Relaxed structures: P6/mmm NdGa2(10-12) on Fm-3m LiF(100)

2 cells of NdGa2(10-12) on 9 of LiF(100), with [10-1-1] along [011]; the film is strained by −0.6% and −0.9% in the plane and +0.8% along its normal. The learned potential PET-MAD placed the film on the substrate, for up to three pairs of terminations. DFT then relaxed up to 6 Å on each side of the interface, with the rest of the substrate held and the rest of the film rigid, and the same atoms of each slab alone.

The interface (81 F, 28 Ga, 81 Li and 14 Nd atoms), relaxed in r2SCAN+rVV10:
204
Lattice="8.4139 0 0 0 8.4139 0 0 0 44.8" pbc="T T F"
F 1.407 1.402 7.055
F 4.212 1.402 7.055
F 7.016 1.402 7.055
Li 0.002 2.803 7.137
Li 2.806 2.803 7.137
Li 5.611 2.803 7.137
F 1.407 4.207 7.055
F 4.212 4.207 7.055
F 7.016 4.207 7.055
Li 0.002 5.607 7.137
Li 2.806 5.607 7.137
Li 5.611 5.607 7.137
F 1.407 7.011 7.055
F 4.212 7.011 7.055
F 7.016 7.011 7.055
Li 0.002 8.412 7.137
Li 2.806 8.412 7.137
Li 5.611 8.412 7.137
F 0.003 -0.001 9.082
F 2.807 -0.001 9.082
F 5.612 -0.001 9.082
Li 1.407 1.404 9.071
Li 4.211 1.404 9.071
Li 7.016 1.404 9.071
F 0.003 2.804 9.082
F 2.807 2.804 9.082
F 5.612 2.804 9.082
Li 1.407 4.209 9.071
Li 4.211 4.209 9.071
Li 7.016 4.209 9.071
F 0.003 5.609 9.082
F 2.807 5.609 9.082
F 5.612 5.609 9.082
Li 1.407 7.013 9.071
Li 4.211 7.013 9.071
Li 7.016 7.013 9.071
Li 0 0 11.071
Li 2.805 0 11.071
Li 5.609 0 11.071
F 1.402 1.402 11.071
F 4.207 1.402 11.071
F 7.012 1.402 11.071
Li 0 2.805 11.071
Li 2.805 2.805 11.071
Li 5.609 2.805 11.071
F 1.402 4.207 11.071
F 4.207 4.207 11.071
F 7.012 4.207 11.071
Li 0 5.609 11.071
Li 2.805 5.609 11.071
Li 5.609 5.609 11.071
F 1.402 7.012 11.071
F 4.207 7.012 11.071
F 7.012 7.012 11.071
F 0 0 13.054
F 2.805 0 13.054
F 5.609 0 13.054
Li 1.402 1.402 13.054
Li 4.207 1.402 13.054
Li 7.012 1.402 13.054
F 0 2.805 13.054
F 2.805 2.805 13.054
F 5.609 2.805 13.054
Li 1.402 4.207 13.054
Li 4.207 4.207 13.054
Li 7.012 4.207 13.054
F 0 5.609 13.054
F 2.805 5.609 13.054
F 5.609 5.609 13.054
Li 1.402 7.012 13.054
Li 4.207 7.012 13.054
Li 7.012 7.012 13.054
Li 0 0 15.037
Li 2.805 0 15.037
Li 5.609 0 15.037
F 1.402 1.402 15.037
F 4.207 1.402 15.037
F 7.012 1.402 15.037
Li 0 2.805 15.037
Li 2.805 2.805 15.037
Li 5.609 2.805 15.037
F 1.402 4.207 15.037
F 4.207 4.207 15.037
F 7.012 4.207 15.037
Li 0 5.609 15.037
Li 2.805 5.609 15.037
Li 5.609 5.609 15.037
F 1.402 7.012 15.037
F 4.207 7.012 15.037
F 7.012 7.012 15.037
F 0 0 17.02
F 2.805 0 17.02
F 5.609 0 17.02
Li 1.402 1.402 17.02
Li 4.207 1.402 17.02
Li 7.012 1.402 17.02
F 0 2.805 17.02
F 2.805 2.805 17.02
F 5.609 2.805 17.02
Li 1.402 4.207 17.02
Li 4.207 4.207 17.02
Li 7.012 4.207 17.02
F 0 5.609 17.02
F 2.805 5.609 17.02
F 5.609 5.609 17.02
Li 1.402 7.012 17.02
Li 4.207 7.012 17.02
Li 7.012 7.012 17.02
Li 2.81 0.003 19.026
Li 5.591 0.007 19.02
Li 8.408 0.001 19.002
F 1.399 1.406 19.018
F 4.202 1.408 19.027
F 7.008 1.414 19.017
Li -0.001 2.805 19.01
Li 2.811 2.806 19.026
Li 5.595 2.805 19.022
F 1.399 4.204 19.018
F 4.202 4.203 19.027
F 7.008 4.197 19.016
Li 2.81 5.607 19.027
Li 5.591 5.604 19.02
Li 8.409 5.61 19.002
F 1.403 7.012 19.016
F 4.197 7.012 19.027
F 7 7.012 19.007
F 2.775 0.009 21.043
F 5.611 0.017 21.001
F 8.398 0.017 20.959
Li 1.442 1.417 20.997
Li 6.963 1.398 20.992
F 2.769 2.806 21.025
Li 1.443 4.195 21
Li 6.965 4.214 20.988
F 2.776 5.602 21.044
F 5.612 5.594 21.001
F 8.399 5.594 20.961
Li 1.431 7.013 20.997
Li 6.912 7.013 20.981
Li 4.193 1.416 21.084
F 0.006 2.806 21.054
F 5.641 2.807 21.058
Li 4.194 4.197 21.085
Li 4.226 7.013 21.064
Li 8.325 5.688 22.761
Li 8.324 8.341 22.759
Li 8.372 2.804 22.919
F 4.203 1.412 22.996
F 4.206 4.202 22.997
F 1.294 7.014 22.992
F 4.213 7.013 22.977
F 6.999 7.014 23.007
F 7.085 1.373 23.148
Li 5.594 2.806 23.112
Li 2.866 5.659 23.084
Li 2.864 8.368 23.082
F 1.303 1.331 23.232
F 7.093 4.241 23.162
F 1.31 4.277 23.23
Li 5.558 0.012 23.252
Li 5.561 5.601 23.255
Li 2.932 2.808 23.455
Nd 0.614 0.753 25.583
Nd 0.61 4.84 25.581
Ga 3.99 0.689 26.187
Ga 3.992 4.905 26.188
Ga 2.697 7.003 26.44
Ga 2.719 2.797 26.506
Nd 5.816 2.796 27.346
Nd 5.81 7.004 27.351
Ga 0.567 2.797 27.835
Ga 0.557 7.003 27.775
Ga 7.948 0.685 28.552
Ga 7.947 4.909 28.552
Nd 2.666 0.691 29.165
Nd 2.666 4.902 29.166
Ga 5.808 0.693 29.737
Ga 5.808 4.9 29.738
Ga 4.81 2.796 30.451
Ga 4.809 7.003 30.451
Nd 7.941 2.797 30.999
Nd 7.941 7.004 30.999
Ga 2.69 2.797 31.621
Ga 2.69 7.004 31.621
Ga 1.645 0.694 32.244
Ga 1.645 4.901 32.244
Nd 4.883 0.692 32.911
Nd 4.883 4.899 32.911
Ga 7.976 0.689 33.582
Ga 7.976 4.896 33.582
Ga 7.043 2.793 34.448
Ga 7.043 7 34.448
Nd 1.757 2.793 34.736
Nd 1.757 7 34.736
Ga 4.777 2.788 35.359
Ga 4.777 6.995 35.359
Ga 3.703 0.685 36.003
Ga 3.703 4.892 36.003
Nd 6.803 0.686 36.841
Nd 6.803 4.893 36.841
Ga 1.466 0.682 37.042
Ga 1.466 4.889 37.042
Ga 0.317 2.786 37.593
Ga 0.317 6.992 37.593

The strained slab of P6/mmm NdGa2(10-12) alone (28 Ga and 14 Nd atoms), relaxed in r2SCAN+rVV10:
42
Lattice="8.4139 0 0 0 8.4139 0 0 0 25.6" pbc="T T F"
Nd 0.539 0.703 6.901
Nd 0.539 4.909 6.901
Ga 3.922 0.702 7.441
Ga 3.922 4.909 7.441
Ga 2.624 2.806 7.626
Ga 2.624 7.013 7.627
Nd 5.764 2.806 8.572
Nd 5.764 7.013 8.572
Ga 0.544 2.806 9.097
Ga 0.544 7.013 9.097
Ga 7.89 0.703 9.798
Ga 7.891 4.91 9.798
Nd 2.608 0.702 10.43
Nd 2.608 4.909 10.43
Ga 5.735 0.703 10.957
Ga 5.735 4.91 10.956
Ga 4.764 2.806 11.704
Ga 4.764 7.013 11.704
Nd 7.892 2.807 12.25
Nd 7.892 7.013 12.25
Ga 2.641 2.807 12.872
Ga 2.641 7.013 12.872
Ga 1.597 0.703 13.494
Ga 1.597 4.91 13.494
Nd 4.834 0.701 14.162
Nd 4.834 4.908 14.162
Ga 7.928 0.699 14.832
Ga 7.928 4.906 14.832
Ga 6.994 2.802 15.699
Ga 6.994 7.009 15.699
Nd 1.708 2.802 15.987
Nd 1.708 7.009 15.987
Ga 4.728 2.798 16.61
Ga 4.728 7.005 16.61
Ga 3.654 0.695 17.254
Ga 3.654 4.902 17.254
Nd 6.754 0.695 18.092
Nd 6.754 4.902 18.092
Ga 1.418 0.692 18.293
Ga 1.418 4.899 18.293
Ga 0.268 2.795 18.843
Ga 0.268 7.002 18.843

The interface (81 F, 28 Ga, 81 Li and 14 Nd atoms), relaxed in r2SCAN+rVV10:
204
Lattice="8.4139 0 0 0 8.4139 0 0 0 44.8" pbc="T T F"
F 1.407 1.402 7.15
F 4.212 1.402 7.15
F 7.016 1.402 7.15
Li 0.002 2.803 7.233
Li 2.806 2.803 7.233
Li 5.611 2.803 7.233
F 1.407 4.207 7.15
F 4.212 4.207 7.15
F 7.016 4.207 7.15
Li 0.002 5.607 7.233
Li 2.806 5.607 7.233
Li 5.611 5.607 7.233
F 1.407 7.011 7.15
F 4.212 7.011 7.15
F 7.016 7.011 7.15
Li 0.002 8.412 7.233
Li 2.806 8.412 7.233
Li 5.611 8.412 7.233
F 0.003 -0.001 9.177
F 2.807 -0.001 9.177
F 5.612 -0.001 9.177
Li 1.407 1.404 9.166
Li 4.211 1.404 9.166
Li 7.016 1.404 9.166
F 0.003 2.804 9.177
F 2.807 2.804 9.177
F 5.612 2.804 9.177
Li 1.407 4.209 9.166
Li 4.211 4.209 9.166
Li 7.016 4.209 9.166
F 0.003 5.609 9.177
F 2.807 5.609 9.177
F 5.612 5.609 9.177
Li 1.407 7.013 9.166
Li 4.211 7.013 9.166
Li 7.016 7.013 9.166
Li 0 0 11.166
Li 2.805 0 11.166
Li 5.609 0 11.166
F 1.402 1.402 11.166
F 4.207 1.402 11.166
F 7.012 1.402 11.166
Li 0 2.805 11.166
Li 2.805 2.805 11.166
Li 5.609 2.805 11.166
F 1.402 4.207 11.166
F 4.207 4.207 11.166
F 7.012 4.207 11.166
Li 0 5.609 11.166
Li 2.805 5.609 11.166
Li 5.609 5.609 11.166
F 1.402 7.012 11.166
F 4.207 7.012 11.166
F 7.012 7.012 11.166
F 0 0 13.149
F 2.805 0 13.149
F 5.609 0 13.149
Li 1.402 1.402 13.149
Li 4.207 1.402 13.149
Li 7.012 1.402 13.149
F 0 2.805 13.149
F 2.805 2.805 13.149
F 5.609 2.805 13.149
Li 1.402 4.207 13.149
Li 4.207 4.207 13.149
Li 7.012 4.207 13.149
F 0 5.609 13.149
F 2.805 5.609 13.149
F 5.609 5.609 13.149
Li 1.402 7.012 13.149
Li 4.207 7.012 13.149
Li 7.012 7.012 13.149
Li 0 0 15.132
Li 2.805 0 15.132
Li 5.609 0 15.132
F 1.402 1.402 15.132
F 4.207 1.402 15.132
F 7.012 1.402 15.132
Li 0 2.805 15.132
Li 2.805 2.805 15.132
Li 5.609 2.805 15.132
F 1.402 4.207 15.132
F 4.207 4.207 15.132
F 7.012 4.207 15.132
Li 0 5.609 15.132
Li 2.805 5.609 15.132
Li 5.609 5.609 15.132
F 1.402 7.012 15.132
F 4.207 7.012 15.132
F 7.012 7.012 15.132
F 0 0 17.116
F 2.805 0 17.116
F 5.609 0 17.116
Li 1.402 1.402 17.116
Li 4.207 1.402 17.116
Li 7.012 1.402 17.116
F 0 2.805 17.116
F 2.805 2.805 17.116
F 5.609 2.805 17.116
Li 1.402 4.207 17.116
Li 4.207 4.207 17.116
Li 7.012 4.207 17.116
F 0 5.609 17.116
F 2.805 5.609 17.116
F 5.609 5.609 17.116
Li 1.402 7.012 17.116
Li 4.207 7.012 17.116
Li 7.012 7.012 17.116
Li 2.793 0.007 19.111
F 1.382 1.403 19.109
F 4.213 1.403 19.11
F 7.009 1.403 19.09
Li 0.001 2.813 19.103
Li 2.793 2.799 19.111
Li 5.603 2.813 19.102
F 1.387 4.201 19.106
F 4.207 4.202 19.104
F 7.01 4.2 19.111
Li 2.791 5.609 19.106
Li 5.614 5.609 19.109
Li 8.406 5.609 19.117
F 1.387 7.017 19.106
F 4.207 7.017 19.104
F 7.01 7.018 19.111
Li 0.001 8.406 19.103
Li 5.603 8.406 19.102
Li 7.003 1.403 20.984
F 2.782 0.007 21.071
F 5.642 0.02 21.126
F 8.37 0.025 21.147
Li 1.382 1.403 21.129
Li 4.203 1.403 21.111
F 2.782 2.799 21.071
F 5.643 2.785 21.128
F 8.369 2.781 21.149
Li 1.395 4.205 21.114
Li 4.181 4.203 21.077
Li 7.011 4.204 21.136
F 2.781 5.61 21.058
F 5.614 5.609 21.078
F 8.401 5.609 21.101
Li 1.395 7.014 21.114
Li 4.18 7.016 21.075
Li 7.012 7.014 21.135
F 4.206 1.402 23.024
F 4.169 4.215 22.988
Li 5.551 5.611 22.992
F 4.168 7.005 22.988
Li 2.783 0.008 23.059
F 1.369 1.403 23.09
Li 2.784 2.799 23.058
Li 5.539 2.872 23.14
F 1.398 4.207 23.078
Li 0.031 5.61 23.085
Li 2.781 5.609 23.068
F 1.398 7.013 23.078
Li 5.539 8.345 23.132
Li 0.052 2.853 23.177
F 7.008 4.23 23.163
F 7.01 6.99 23.151
Li 0.05 8.366 23.174
F 6.966 1.395 23.771
Ga 4.443 3.481 25.85
Ga 4.446 7.683 25.843
Nd 6.426 1.377 26.145
Ga 3.231 1.374 26.267
Ga 3.243 5.583 26.321
Nd 6.317 5.58 26.435
Ga 0.898 5.582 27.042
Ga 0.931 1.375 27.113
Ga 8.295 3.479 27.881
Ga 8.294 7.684 27.877
Nd 2.835 3.478 28.485
Nd 2.835 7.685 28.485
Ga 5.997 3.454 28.739
Ga 5.997 7.709 28.739
Ga 5.087 5.582 29.645
Ga 5.086 1.375 29.687
Nd 8.128 1.374 30.216
Nd 8.124 5.581 30.218
Ga 2.902 1.376 30.81
Ga 2.902 5.583 30.81
Ga 1.858 3.479 31.432
Ga 1.858 7.686 31.432
Nd 5.02 3.479 32.054
Nd 5.02 7.686 32.054
Ga 8.206 3.475 32.743
Ga 8.206 7.682 32.743
Ga 7.18 1.371 33.41
Ga 7.18 5.579 33.41
Nd 1.936 1.369 33.954
Nd 1.936 5.576 33.954
Ga 5.088 1.37 34.668
Ga 5.088 5.577 34.668
Ga 4.017 3.473 35.356
Ga 4.017 7.68 35.356
Nd 7.21 3.474 35.909
Nd 7.21 7.681 35.909
Ga 1.953 3.471 36.811
Ga 1.953 7.678 36.811
Ga 0.663 1.368 37.034
Ga 0.663 5.575 37.034
Nd 4.035 1.37 37.585
Nd 4.035 5.577 37.585

The strained slab of P6/mmm NdGa2(10-12) alone (28 Ga and 14 Nd atoms), relaxed in r2SCAN+rVV10:
42
Lattice="8.4139 0 0 0 8.4139 0 0 0 25.6" pbc="T T F"
Ga 4.269 3.478 6.789
Ga 4.269 7.685 6.789
Ga 3.084 1.375 7.419
Ga 3.084 5.582 7.419
Nd 6.089 1.375 7.739
Nd 6.089 5.582 7.739
Ga 0.797 1.375 8.38
Ga 0.797 5.582 8.38
Ga 8.148 3.478 9.04
Ga 8.148 7.685 9.04
Nd 2.783 3.478 9.66
Nd 2.783 7.685 9.66
Ga 5.988 3.479 10.175
Ga 5.988 7.686 10.175
Ga 4.965 1.375 10.879
Ga 4.965 5.582 10.879
Nd 8.063 1.374 11.507
Nd 8.063 5.581 11.507
Ga 2.837 1.376 12.077
Ga 2.837 5.583 12.077
Ga 1.793 3.479 12.7
Ga 1.793 7.686 12.7
Nd 4.956 3.479 13.322
Nd 4.956 7.686 13.322
Ga 8.142 3.476 14.011
Ga 8.142 7.683 14.011
Ga 7.115 1.372 14.677
Ga 7.115 5.579 14.677
Nd 1.872 1.369 15.222
Nd 1.872 5.577 15.222
Ga 5.023 1.37 15.935
Ga 5.023 5.577 15.935
Ga 3.953 3.473 16.623
Ga 3.953 7.68 16.623
Nd 7.146 3.474 17.176
Nd 7.146 7.681 17.176
Ga 1.888 3.471 18.078
Ga 1.888 7.678 18.078
Ga 0.599 1.369 18.301
Ga 0.599 5.576 18.301
Nd 3.97 1.371 18.852
Nd 3.97 5.578 18.852
